Relaxed crystal structures

Co3Pd4 (C2/m), relaxed in r2SCAN:
{"group": "C2/m", "cell": {"a": 8.381, "b": 3.75, "c": 6.113, "beta": 100.03}, "sites": [["Co", "2a", 0, 0, 0], ["Co", "4i", 0.1498, 0, 0.4314], ["Pd", "4i", 0.2917, 0, 0.853], ["Pd", "4i", 0.4291, 0, 0.292]]}

MnCu5 (C2/m), relaxed in r2SCAN:
{"group": "C2/m", "cell": {"a": 4.462, "b": 7.7, "c": 4.451, "beta": 109.97}, "sites": [["Mn", "2a", 0, 0, 0], ["Cu", "2d", 0, 0.5, 0.5], ["Cu", "4g", 0, 0.3337, 0], ["Cu", "4h", 0, 0.1706, 0.5]]}

Eu5Pt2 (C2/c), relaxed in r2SCAN:
{"group": "C2/c", "cell": {"a": 16.604, "b": 6.787, "c": 7.738, "beta": 97.31}, "sites": [["Eu", "4e", 0, 0.076, 0.25], ["Eu", "8f", 0.0906, 0.3906, 0.9201], ["Eu", "8f", 0.2182, 0.0754, 0.3198], ["Pt", "8f", 0.1092, 0.2084, 0.5803]]}
